Relaxed structures from a DFT study of MeSO3H adsorbed on Si0.5Ge0.5(100)-(2×1), with one H on each dimer atom

They can include metastable forms and reference structures, such as a clean host or a free molecule. Learned potentials proposed many of the starting structures, and made any amorphous part.

A slab (CGe28H28O3SSi28), relaxed in r2SCAN+rVV10 with the first 32 atoms held:
89
Lattice="11.0667 0 0 0 11.0667 0 0 0 32" pbc="T T F"
H 3.598 0.842 5.015
H 9.121 0.841 5.006
H 4.704 1.916 5.021
H 10.257 1.954 5.036
H 0.807 3.582 5.037
H 6.372 3.599 5.017
H 1.93 4.685 5.029
H 7.483 4.721 5.046
H 9.133 6.326 5.044
H 3.584 6.371 5
H 4.724 7.489 5.036
H 10.237 7.505 5.044
H 0.831 9.102 5.049
H 6.342 9.119 5.042
H 1.928 10.234 5.017
H 7.467 10.225 5.018
Ge 2.767 0 5.959
Ge 8.3 0 5.959
Si 0 2.767 5.959
Ge 5.533 2.767 5.959
Ge 2.767 5.533 5.959
Si 8.3 5.533 5.959
Si 0 8.3 5.959
Si 5.533 8.3 5.959
Si 1.383 1.383 7.343
Ge 6.917 1.383 7.343
Si 4.15 4.15 7.343
Ge 9.683 4.15 7.343
Si 1.383 6.917 7.343
Si 6.917 6.917 7.343
Ge 4.15 9.683 7.343
Ge 9.683 9.683 7.343
Si 2.724 2.808 8.675
Si 0.052 5.512 8.703
Ge 5.532 5.533 8.721
Ge 2.753 8.278 8.742
Si 8.259 8.302 8.688
Si 5.549 11.047 8.714
Ge 11.064 0.045 8.761
Ge 8.332 2.741 8.786
Ge 4.12 1.387 9.984
Ge 9.668 6.901 9.986
Si 1.371 4.131 10.138
Si 6.931 4.161 10.058
Si 1.394 9.7 10.057
Si 9.717 1.4 10.229
Ge 4.156 6.914 10.223
Ge 6.906 9.666 10.167
Si 8.28 5.542 11.35
Ge 5.53 2.78 11.367
Ge 11.057 8.319 11.368
Si 2.766 11.061 11.352
Si 0.039 2.768 11.579
Ge 2.731 5.488 11.631
Si 5.537 8.3 11.633
Ge 8.34 11.06 11.631
Si 1.463 1.295 12.823
Ge 9.632 4.24 12.844
Si 6.989 6.837 12.835
Si 4.091 9.781 12.824
Ge 6.829 1.438 12.925
Ge 1.276 6.97 12.945
Si 9.776 9.608 12.906
Ge 4.225 4.072 12.964
Si 4.997 0.456 14.105
Si 6.075 5.071 14.105
Si 10.504 6.048 14.143
Ge 8.79 7.785 14.113
Ge 2.253 8.893 14.084
Si 0.497 10.606 14.064
Ge 3.262 2.174 14.157
Ge 7.784 3.32 14.151
H 5.352 0.027 15.491
O 2.773 5.504 15.508
H 5.77 5.49 15.504
H 10.799 5.644 15.544
H 8.357 8.159 15.54
H 0.17 11 15.467
H 2.837 2.488 15.598
H 8.192 2.98 15.595
H 2.694 8.62 15.553
H 2.03 7.528 16.612
S 2.412 5.464 16.899
O 1.754 6.863 17.278
O 1.538 4.456 17.399
H 4.512 6.303 17.561
H 4.391 4.526 17.684
C 3.884 5.471 17.872
H 3.602 5.555 18.918

A slab (CGe28H28O3SSi28), relaxed in r2SCAN+rVV10 with the first 32 atoms held:
89
Lattice="11.0667 0 0 0 11.0667 0 0 0 32" pbc="T T F"
H 3.598 0.842 5.015
H 9.121 0.841 5.006
H 4.704 1.916 5.021
H 10.257 1.954 5.036
H 0.807 3.582 5.037
H 6.372 3.599 5.017
H 1.93 4.685 5.029
H 7.483 4.721 5.046
H 9.133 6.326 5.044
H 3.584 6.371 5
H 4.724 7.489 5.036
H 10.237 7.505 5.044
H 0.831 9.102 5.049
H 6.342 9.119 5.042
H 1.928 10.234 5.017
H 7.467 10.225 5.018
Ge 2.767 0 5.959
Ge 8.3 0 5.959
Si 0 2.767 5.959
Ge 5.533 2.767 5.959
Ge 2.767 5.533 5.959
Si 8.3 5.533 5.959
Si 0 8.3 5.959
Si 5.533 8.3 5.959
Si 1.383 1.383 7.343
Ge 6.917 1.383 7.343
Si 4.15 4.15 7.343
Ge 9.683 4.15 7.343
Si 1.383 6.917 7.343
Si 6.917 6.917 7.343
Ge 4.15 9.683 7.343
Ge 9.683 9.683 7.343
Si 2.725 2.807 8.676
Si 0.051 5.513 8.703
Ge 5.532 5.534 8.721
Ge 2.754 8.277 8.742
Si 8.258 8.303 8.688
Si 5.55 11.047 8.715
Ge 11.065 0.045 8.759
Ge 8.331 2.741 8.786
Ge 4.119 1.385 9.986
Ge 9.667 6.901 9.985
Si 1.373 4.133 10.137
Si 6.931 4.162 10.059
Si 1.393 9.698 10.055
Si 9.715 1.399 10.226
Ge 4.158 6.915 10.224
Ge 6.904 9.665 10.169
Ge 5.531 2.78 11.369
Si 8.279 5.544 11.35
Ge 11.058 8.319 11.366
Si 2.771 11.051 11.352
Si 0.036 2.769 11.572
Ge 2.726 5.496 11.631
Si 5.534 8.302 11.639
Ge 8.341 11.058 11.631
Si 1.448 1.281 12.807
Ge 9.632 4.239 12.842
Si 6.989 6.836 12.837
Si 4.076 9.767 12.839
Ge 6.834 1.438 12.926
Ge 1.287 6.99 12.945
Si 9.78 9.608 12.905
Ge 4.235 4.093 12.961
Si 5.007 0.442 14.103
Ge 3.271 2.161 14.104
Si 6.083 5.078 14.121
Si 10.513 6.056 14.126
Ge 8.791 7.787 14.112
Ge 2.261 8.88 14.136
Si 0.507 10.592 14.066
Ge 7.785 3.321 14.152
H 5.341 0.047 15.503
O 2.711 5.546 15.509
H 5.776 5.495 15.517
H 10.81 5.652 15.53
H 8.365 8.155 15.542
H 0.158 11.019 15.455
H 2.805 2.437 15.563
H 8.201 2.976 15.593
H 2.658 8.568 15.585
H 3.503 3.537 16.608
S 3.085 5.594 16.896
O 3.772 4.207 17.27
O 3.946 6.617 17.388
H 1.003 4.721 17.576
H 1.1 6.5 17.705
C 1.622 5.561 17.884
H 1.917 5.477 18.927
